Relaxed structures from a DFT study of the fcc Cu(111) / CsCl-type RuAl(110) junction

They can include metastable forms and reference structures, such as a clean host or a free molecule. Learned potentials proposed many of the starting structures, and made any amorphous part.

The stack (25 Al, 60 Cu and 25 Ru atoms), relaxed in r2SCAN under constraints:
110
Lattice="4.2989 0 0 0 15.0427 0 0 0 32" pbc="T T F"
Cu 1.372 0 6.5
Cu 3.521 1.254 6.5
Cu 1.372 2.507 6.5
Cu 3.521 3.761 6.5
Cu 1.372 5.014 6.5
Cu 3.521 6.268 6.5
Cu 1.372 7.521 6.5
Cu 3.521 8.775 6.5
Cu 1.372 10.028 6.5
Cu 3.521 11.282 6.5
Cu 1.372 12.536 6.5
Cu 3.521 13.789 6.5
Cu 2.817 0 8.584
Cu 0.667 1.254 8.584
Cu 2.817 2.507 8.584
Cu 0.667 3.761 8.584
Cu 2.817 5.014 8.584
Cu 0.667 6.268 8.584
Cu 2.817 7.521 8.584
Cu 0.667 8.775 8.584
Cu 2.817 10.028 8.584
Cu 0.667 11.282 8.584
Cu 2.817 12.536 8.584
Cu 0.667 13.789 8.584
Cu 2.115 1.254 10.668
Cu 4.258 2.509 10.651
Cu 2.099 3.764 10.656
Cu 4.245 5.013 10.659
Cu 2.096 6.261 10.66
Cu 4.247 7.511 10.658
Cu 2.102 8.761 10.657
Cu 4.262 10.017 10.651
Cu 2.119 11.274 10.67
Cu 4.282 12.53 10.656
Cu 2.128 13.785 10.679
Cu 4.279 15.04 10.656
Cu 3.596 1.25 12.725
Cu 1.402 2.517 12.736
Cu 3.518 3.765 12.736
Cu 1.352 5.015 12.746
Cu 1.355 7.495 12.744
Cu 3.526 8.748 12.733
Cu 1.411 9.997 12.738
Cu 3.606 11.265 12.726
Cu 3.637 13.778 12.732
Cu 3.489 6.256 12.762
Cu 1.47 12.518 12.778
Cu 1.465 15.039 12.773
Cu 0.803 1.27 14.844
Cu 2.87 2.458 14.805
Cu 0.59 3.762 14.808
Cu 0.507 6.261 14.843
Cu 0.608 8.756 14.803
Cu 2.895 10.057 14.798
Cu 3.075 12.535 14.825
Cu 3.062 15.019 14.82
Cu 2.688 4.981 14.884
Cu 2.699 7.544 14.878
Cu 0.827 11.246 14.855
Cu 0.939 13.781 14.908
Ru 1.779 0.267 16.998
Ru 1.828 3.281 16.976
Ru 1.855 6.282 17
Ru 1.824 9.288 16.973
Ru 1.776 12.306 17.003
Al 3.95 1.774 17.079
Al 3.993 4.784 17.083
Al 3.991 7.784 17.083
Al 3.946 10.797 17.08
Al 3.923 13.806 17.086
Ru 3.935 0.269 19.122
Al 1.803 1.777 19.101
Ru 3.97 3.276 19.118
Al 1.832 4.776 19.105
Ru 3.989 6.284 19.124
Al 1.83 7.793 19.102
Ru 3.967 9.292 19.118
Al 1.8 10.79 19.099
Ru 3.933 12.3 19.123
Al 1.783 13.807 19.108
Ru 1.8 0.269 21.194
Al 3.956 1.773 21.206
Ru 1.812 3.275 21.194
Al 3.965 4.778 21.207
Ru 1.82 6.284 21.193
Al 3.965 7.79 21.207
Ru 1.811 9.293 21.193
Al 3.955 10.795 21.206
Ru 1.799 12.299 21.193
Al 3.949 13.806 21.207
Ru 3.957 0.266 23.279
Al 1.807 1.77 23.279
Ru 3.957 3.274 23.279
Al 1.807 4.779 23.279
Ru 3.957 6.283 23.279
Al 1.807 7.787 23.279
Ru 3.957 9.291 23.279
Al 1.807 10.796 23.279
Ru 3.957 12.3 23.279
Al 1.807 13.804 23.279
Ru 1.807 0.266 25.37
Al 3.957 1.77 25.37
Ru 1.807 3.274 25.37
Al 3.957 4.779 25.37
Ru 1.807 6.283 25.37
Al 3.957 7.787 25.37
Ru 1.807 9.291 25.37
Al 3.957 10.796 25.37
Ru 1.807 12.3 25.37
Al 3.957 13.804 25.37

The stack (25 Al, 60 Cu and 25 Ru atoms), relaxed in r2SCAN under constraints:
110
Lattice="4.2989 0 0 0 15.0427 0 0 0 32" pbc="T T F"
Cu 1.372 0 6.5
Cu 3.521 1.254 6.5
Cu 1.372 2.507 6.5
Cu 3.521 3.761 6.5
Cu 1.372 5.014 6.5
Cu 3.521 6.268 6.5
Cu 1.372 7.521 6.5
Cu 3.521 8.775 6.5
Cu 1.372 10.028 6.5
Cu 3.521 11.282 6.5
Cu 1.372 12.536 6.5
Cu 3.521 13.789 6.5
Cu 2.817 0 8.584
Cu 0.667 1.254 8.584
Cu 2.817 2.507 8.584
Cu 0.667 3.761 8.584
Cu 2.817 5.014 8.584
Cu 0.667 6.268 8.584
Cu 2.817 7.521 8.584
Cu 0.667 8.775 8.584
Cu 2.817 10.028 8.584
Cu 0.667 11.282 8.584
Cu 2.817 12.536 8.584
Cu 0.667 13.789 8.584
Cu 2.137 1.249 10.659
Cu 4.28 2.503 10.659
Cu 2.116 3.761 10.655
Cu 4.256 5.015 10.656
Cu 2.091 6.271 10.658
Cu 4.245 7.52 10.661
Cu 2.086 8.769 10.661
Cu 4.249 10.021 10.659
Cu 2.104 11.273 10.655
Cu 4.27 12.53 10.656
Cu 2.131 13.785 10.657
Cu 4.288 15.039 10.665
Cu 1.46 2.48 12.741
Cu 3.582 3.733 12.731
Cu 1.397 4.988 12.741
Cu 3.505 6.254 12.724
Cu 3.488 8.768 12.726
Cu 3.542 11.291 12.725
Cu 1.433 12.552 12.735
Cu 1.479 0 12.754
Cu 3.633 1.241 12.768
Cu 1.348 7.51 12.778
Cu 1.367 10.032 12.758
Cu 3.616 13.796 12.751
Cu 2.167 3.742 14.807
Cu 4.172 5.047 14.796
Cu 4.018 7.521 14.831
Cu 4.081 9.996 14.804
Cu 2.062 11.293 14.824
Cu 4.294 12.477 14.828
Cu 2.258 13.78 14.826
Cu 2.301 1.246 14.851
Cu 0.086 2.543 14.871
Cu 1.944 6.238 14.875
Cu 1.882 8.778 14.903
Cu 0.143 15.017 14.9
Ru 0.946 1.376 17.004
Ru 0.984 4.381 16.976
Ru 1.024 7.397 17.008
Ru 1.006 10.408 16.987
Ru 0.959 13.429 16.988
Al 3.113 2.876 17.082
Al 3.16 5.891 17.081
Al 3.171 8.903 17.084
Al 3.133 11.919 17.08
Al 3.099 14.924 17.087
Ru 3.104 1.382 19.127
Al 0.967 2.89 19.109
Ru 3.131 4.389 19.118
Al 0.996 5.886 19.106
Ru 3.158 7.399 19.122
Al 1.004 8.909 19.108
Ru 3.147 10.411 19.119
Al 0.98 11.914 19.103
Ru 3.113 13.418 19.123
Al 0.959 14.918 19.116
Ru 0.97 1.383 21.2
Al 3.125 2.889 21.209
Ru 0.981 4.391 21.199
Al 3.135 5.894 21.207
Ru 0.991 7.399 21.197
Al 3.139 8.905 21.207
Ru 0.987 10.409 21.198
Al 3.13 11.912 21.208
Ru 0.973 13.414 21.199
Al 3.121 14.92 21.21
Ru 3.129 1.383 23.283
Al 0.979 2.887 23.283
Ru 3.129 4.391 23.283
Al 0.979 5.896 23.283
Ru 3.129 7.4 23.283
Al 0.979 8.904 23.283
Ru 3.129 10.409 23.283
Al 0.979 11.913 23.283
Ru 3.129 13.417 23.283
Al 0.979 14.921 23.283
Ru 0.979 1.383 25.374
Al 3.129 2.887 25.374
Ru 0.979 4.391 25.374
Al 3.129 5.896 25.374
Ru 0.979 7.4 25.374
Al 3.129 8.904 25.374
Ru 0.979 10.409 25.374
Al 3.129 11.913 25.374
Ru 0.979 13.417 25.374
Al 3.129 14.921 25.374

The stack (25 Al, 58 Cu and 25 Ru atoms), relaxed in r2SCAN under constraints:
108
Lattice="4.2989 0 0 0 15.0427 0 0 0 32" pbc="T T F"
Cu 1.372 0 6.5
Cu 3.521 1.254 6.5
Cu 1.372 2.507 6.5
Cu 3.521 3.761 6.5
Cu 1.372 5.014 6.5
Cu 3.521 6.268 6.5
Cu 1.372 7.521 6.5
Cu 3.521 8.775 6.5
Cu 1.372 10.028 6.5
Cu 3.521 11.282 6.5
Cu 1.372 12.536 6.5
Cu 3.521 13.789 6.5
Cu 2.817 0 8.584
Cu 0.667 1.254 8.584
Cu 2.817 2.507 8.584
Cu 0.667 3.761 8.584
Cu 2.817 5.014 8.584
Cu 0.667 6.268 8.584
Cu 2.817 7.521 8.584
Cu 0.667 8.775 8.584
Cu 2.817 10.028 8.584
Cu 0.667 11.282 8.584
Cu 2.817 12.536 8.584
Cu 0.667 13.789 8.584
Cu 4.241 0.006 10.649
Cu 2.112 6.244 10.642
Cu 4.287 7.512 10.649
Cu 2.114 13.797 10.642
Cu 2.081 1.261 10.663
Cu 4.223 2.501 10.683
Cu 2.081 3.743 10.668
Cu 4.24 4.993 10.654
Cu 2.156 8.765 10.667
Cu 0.013 10.021 10.672
Cu 2.158 11.276 10.671
Cu 4.29 12.528 10.65
Cu 1.331 5.002 12.729
Cu 3.564 6.28 12.701
Cu 1.486 7.487 12.726
Cu 1.507 12.541 12.738
Cu 3.587 13.749 12.697
Cu 1.348 15.026 12.717
Cu 3.45 1.208 12.775
Cu 1.274 2.489 12.785
Cu 3.441 3.77 12.783
Cu 3.706 8.76 12.762
Cu 1.577 10.01 12.794
Cu 3.718 11.27 12.771
Cu 2.684 2.468 14.786
Cu 2.604 5.407 14.763
Cu 0.307 6.993 14.849
Cu 2.348 8.53 14.777
Cu 2.337 11.439 14.78
Cu 0.279 12.955 14.849
Cu 2.576 14.546 14.761
Cu 0.493 1.011 14.856
Cu 0.502 3.919 14.859
Cu 0.19 9.988 14.867
Ru 2.49 0.961 16.829
Ru 2.489 3.96 16.835
Ru 2.491 6.969 16.794
Ru 2.494 9.982 16.841
Ru 2.491 12.995 16.798
Al 0.339 2.46 16.943
Al 0.342 5.467 16.911
Al 0.343 8.475 16.925
Al 0.343 11.488 16.93
Al 0.342 14.497 16.906
Al 2.493 5.476 18.941
Al 2.49 8.466 18.943
Al 2.49 11.496 18.945
Al 2.492 14.489 18.941
Ru 0.345 0.951 18.971
Al 2.494 2.459 18.956
Ru 0.345 3.969 18.972
Ru 0.341 6.97 18.963
Ru 0.339 9.981 18.97
Ru 0.341 12.994 18.964
Ru 2.492 0.953 21.04
Al 0.342 2.459 21.05
Ru 2.492 3.966 21.039
Ru 2.491 6.973 21.038
Al 0.341 8.474 21.049
Ru 2.49 9.981 21.036
Al 0.341 11.488 21.048
Ru 2.491 12.99 21.039
Al 0.342 5.471 21.051
Al 0.342 14.492 21.051
Ru 0.342 0.955 23.123
Al 2.492 2.459 23.123
Ru 0.342 3.964 23.123
Al 2.492 5.468 23.123
Ru 0.342 6.972 23.123
Al 2.492 8.476 23.123
Ru 0.342 9.981 23.123
Al 2.492 11.485 23.123
Ru 0.342 12.989 23.123
Al 2.492 14.493 23.123
Ru 2.492 0.955 25.214
Al 0.342 2.459 25.214
Ru 2.492 3.964 25.214
Al 0.342 5.468 25.214
Ru 2.492 6.972 25.214
Al 0.342 8.476 25.214
Ru 2.492 9.981 25.214
Al 0.342 11.485 25.214
Ru 2.492 12.989 25.214
Al 0.342 14.493 25.214

The stack (25 Al, 59 Cu and 25 Ru atoms), relaxed in r2SCAN under constraints:
109
Lattice="4.2989 0 0 0 15.0427 0 0 0 32" pbc="T T F"
Cu 1.372 0 6.5
Cu 3.521 1.254 6.5
Cu 1.372 2.507 6.5
Cu 3.521 3.761 6.5
Cu 1.372 5.014 6.5
Cu 3.521 6.268 6.5
Cu 1.372 7.521 6.5
Cu 3.521 8.775 6.5
Cu 1.372 10.028 6.5
Cu 3.521 11.282 6.5
Cu 1.372 12.536 6.5
Cu 3.521 13.789 6.5
Cu 2.817 0 8.584
Cu 0.667 1.254 8.584
Cu 2.817 2.507 8.584
Cu 0.667 3.761 8.584
Cu 2.817 5.014 8.584
Cu 0.667 6.268 8.584
Cu 2.817 7.521 8.584
Cu 0.667 8.775 8.584
Cu 2.817 10.028 8.584
Cu 0.667 11.282 8.584
Cu 2.817 12.536 8.584
Cu 0.667 13.789 8.584
Cu 4.268 5.006 10.645
Cu 2.12 6.263 10.646
Cu 4.26 0.005 10.651
Cu 2.117 1.252 10.672
Cu 4.274 2.505 10.661
Cu 2.125 3.752 10.655
Cu 4.269 7.508 10.667
Cu 2.122 8.752 10.671
Cu 4.265 10.005 10.669
Cu 2.113 11.257 10.665
Cu 4.255 12.523 10.651
Cu 2.105 13.783 10.66
Cu 3.583 3.774 12.747
Cu 1.42 5.006 12.706
Cu 3.553 6.211 12.737
Cu 3.589 11.235 12.739
Cu 1.423 12.492 12.714
Cu 3.565 13.81 12.705
Cu 1.406 0.017 12.755
Cu 3.568 1.3 12.755
Cu 1.43 2.543 12.788
Cu 1.396 7.446 12.771
Cu 3.563 8.698 12.785
Cu 1.429 9.938 12.751
Cu 3.981 0.063 14.826
Cu 1.952 1.291 14.849
Cu 2.197 4.039 14.813
Cu 2.824 7.284 14.819
Cu 3.09 9.998 14.84
Cu 1.067 11.185 14.81
Cu 3.537 12.588 14.795
Cu 1.543 13.712 14.814
Cu 4.252 2.675 14.882
Cu 0.509 5.831 14.876
Cu 0.758 8.598 14.887
Ru 2.494 5.68 16.828
Ru 2.507 2.675 16.919
Ru 2.481 8.688 16.928
Ru 2.481 11.691 16.91
Ru 2.502 14.718 16.92
Al 0.363 1.182 17.023
Al 0.349 4.192 16.953
Al 0.331 7.187 17.009
Al 0.322 10.178 17.026
Al 0.342 13.206 17.02
Al 2.489 1.172 19.036
Ru 0.339 2.689 19.041
Al 2.493 4.196 19.005
Ru 0.347 5.675 19.03
Al 2.497 7.162 19.01
Al 2.495 10.196 19.034
Al 2.491 13.201 19.028
Ru 0.35 8.681 19.057
Ru 0.345 11.696 19.051
Ru 0.339 14.711 19.052
Al 0.343 1.175 21.128
Ru 2.491 2.679 21.114
Al 0.344 4.181 21.128
Ru 2.494 5.678 21.112
Al 0.344 7.174 21.128
Ru 2.494 8.682 21.114
Al 0.343 10.191 21.133
Ru 2.492 11.698 21.119
Al 0.342 13.202 21.131
Ru 2.491 14.706 21.119
Al 2.491 1.166 23.202
Ru 0.341 2.67 23.202
Al 2.491 4.175 23.202
Ru 0.341 5.679 23.202
Al 2.491 7.183 23.202
Ru 0.341 8.687 23.202
Al 2.491 10.192 23.202
Ru 0.341 11.696 23.202
Al 2.491 13.2 23.202
Ru 0.341 14.704 23.202
Al 0.341 1.166 25.293
Ru 2.491 2.67 25.293
Al 0.341 4.175 25.293
Ru 2.491 5.679 25.293
Al 0.341 7.183 25.293
Ru 2.491 8.687 25.293
Al 0.341 10.192 25.293
Ru 2.491 11.696 25.293
Al 0.341 13.2 25.293
Ru 2.491 14.704 25.293

One of the parted halves (60 Cu atoms), relaxed in r2SCAN with the first 24 atoms held:
60
Lattice="4.2989 0 0 0 15.0427 0 0 0 32" pbc="T T F"
Cu 1.372 0 6.5
Cu 3.521 1.254 6.5
Cu 1.372 2.507 6.5
Cu 3.521 3.761 6.5
Cu 1.372 5.014 6.5
Cu 3.521 6.268 6.5
Cu 1.372 7.521 6.5
Cu 3.521 8.775 6.5
Cu 1.372 10.028 6.5
Cu 3.521 11.282 6.5
Cu 1.372 12.536 6.5
Cu 3.521 13.789 6.5
Cu 2.817 0 8.584
Cu 0.667 1.254 8.584
Cu 2.817 2.507 8.584
Cu 0.667 3.761 8.584
Cu 2.817 5.014 8.584
Cu 0.667 6.268 8.584
Cu 2.817 7.521 8.584
Cu 0.667 8.775 8.584
Cu 2.817 10.028 8.584
Cu 0.667 11.282 8.584
Cu 2.817 12.536 8.584
Cu 0.667 13.789 8.584
Cu 2.117 1.246 10.659
Cu 4.267 2.499 10.659
Cu 2.117 3.753 10.66
Cu 4.268 5.006 10.66
Cu 2.118 6.258 10.661
Cu 4.267 7.513 10.661
Cu 2.118 8.766 10.66
Cu 4.266 10.02 10.659
Cu 2.117 11.273 10.661
Cu 4.267 12.527 10.66
Cu 2.117 13.781 10.661
Cu 4.268 15.034 10.66
Cu 3.568 1.236 12.737
Cu 1.418 2.49 12.737
Cu 3.567 3.744 12.736
Cu 1.418 4.997 12.737
Cu 3.568 6.25 12.737
Cu 1.418 7.503 12.737
Cu 3.568 8.758 12.737
Cu 1.418 10.011 12.737
Cu 3.567 11.265 12.738
Cu 1.418 12.519 12.737
Cu 3.568 13.771 12.738
Cu 1.418 15.025 12.737
Cu 0.713 1.239 14.804
Cu 2.862 2.493 14.803
Cu 0.712 3.746 14.804
Cu 2.863 5 14.803
Cu 0.714 6.253 14.805
Cu 2.863 7.508 14.804
Cu 0.712 8.76 14.804
Cu 2.861 10.015 14.804
Cu 0.712 11.268 14.804
Cu 2.862 12.522 14.805
Cu 0.713 13.775 14.804
Cu 2.862 15.028 14.804

One of the parted halves (25 Al and 25 Ru atoms), relaxed in r2SCAN with the first 20 atoms held:
50
Lattice="4.2989 0 0 0 15.0427 0 0 0 32" pbc="T T F"
Ru 3.957 0.266 23.279
Al 1.807 1.77 23.279
Ru 3.957 3.274 23.279
Al 1.807 4.779 23.279
Ru 3.957 6.283 23.279
Al 1.807 7.787 23.279
Ru 3.957 9.291 23.279
Al 1.807 10.796 23.279
Ru 3.957 12.3 23.279
Al 1.807 13.804 23.279
Ru 1.807 0.266 25.37
Al 3.957 1.77 25.37
Ru 1.807 3.274 25.37
Al 3.957 4.779 25.37
Ru 1.807 6.283 25.37
Al 3.957 7.787 25.37
Ru 1.807 9.291 25.37
Al 3.957 10.796 25.37
Ru 1.807 12.3 25.37
Al 3.957 13.804 25.37
Ru 1.803 0.265 17.041
Ru 1.803 3.274 17.041
Ru 1.803 6.283 17.041
Ru 1.803 9.291 17.041
Ru 1.803 12.3 17.041
Al 3.952 1.769 17.073
Al 3.953 4.779 17.074
Al 3.953 7.787 17.074
Al 3.952 10.796 17.073
Al 3.952 13.804 17.074
Ru 3.953 0.265 19.135
Al 1.804 1.77 19.107
Ru 3.953 3.274 19.135
Al 1.803 4.778 19.107
Ru 3.953 6.283 19.135
Al 1.803 7.787 19.107
Ru 3.953 9.291 19.135
Al 1.803 10.795 19.107
Ru 3.953 12.3 19.135
Al 1.804 13.804 19.107
Ru 1.805 0.266 21.197
Al 3.954 1.77 21.207
Ru 1.805 3.274 21.197
Al 3.954 4.778 21.207
Ru 1.805 6.283 21.197
Al 3.954 7.787 21.207
Ru 1.805 9.291 21.197
Al 3.954 10.796 21.207
Ru 1.805 12.3 21.197
Al 3.954 13.804 21.207

One of the parted halves (25 Al and 25 Ru atoms, net moment 5.2 μB), relaxed in r2SCAN with the first 20 atoms held:
50
Lattice="4.2989 0 0 0 15.0427 0 0 0 32" pbc="T T F"
Ru 3.957 0.266 23.279
Al 1.807 1.77 23.279
Ru 3.957 3.274 23.279
Al 1.807 4.779 23.279
Ru 3.957 6.283 23.279
Al 1.807 7.787 23.279
Ru 3.957 9.291 23.279
Al 1.807 10.796 23.279
Ru 3.957 12.3 23.279
Al 1.807 13.804 23.279
Ru 1.807 0.266 25.37
Al 3.957 1.77 25.37
Ru 1.807 3.274 25.37
Al 3.957 4.779 25.37
Ru 1.807 6.283 25.37
Al 3.957 7.787 25.37
Ru 1.807 9.291 25.37
Al 3.957 10.796 25.37
Ru 1.807 12.3 25.37
Al 3.957 13.804 25.37
Ru 1.805 0.265 17.037
Ru 1.805 3.274 17.036
Ru 1.805 6.282 17.035
Ru 1.804 9.292 17.035
Ru 1.805 12.3 17.037
Al 3.954 1.77 17.068
Al 3.954 4.779 17.068
Al 3.954 7.787 17.069
Al 3.954 10.795 17.068
Al 3.954 13.804 17.068
Ru 3.955 0.266 19.127
Al 1.805 1.771 19.111
Ru 3.955 3.274 19.127
Al 1.806 4.779 19.111
Ru 3.955 6.283 19.128
Al 1.806 7.787 19.11
Ru 3.955 9.291 19.127
Al 1.805 10.795 19.111
Ru 3.955 12.3 19.126
Al 1.805 13.804 19.112
Ru 1.806 0.266 21.198
Al 3.956 1.77 21.204
Ru 1.807 3.275 21.198
Al 3.956 4.779 21.204
Ru 1.806 6.283 21.197
Al 3.956 7.787 21.204
Ru 1.806 9.291 21.198
Al 3.956 10.796 21.203
Ru 1.806 12.3 21.198
Al 3.956 13.804 21.203
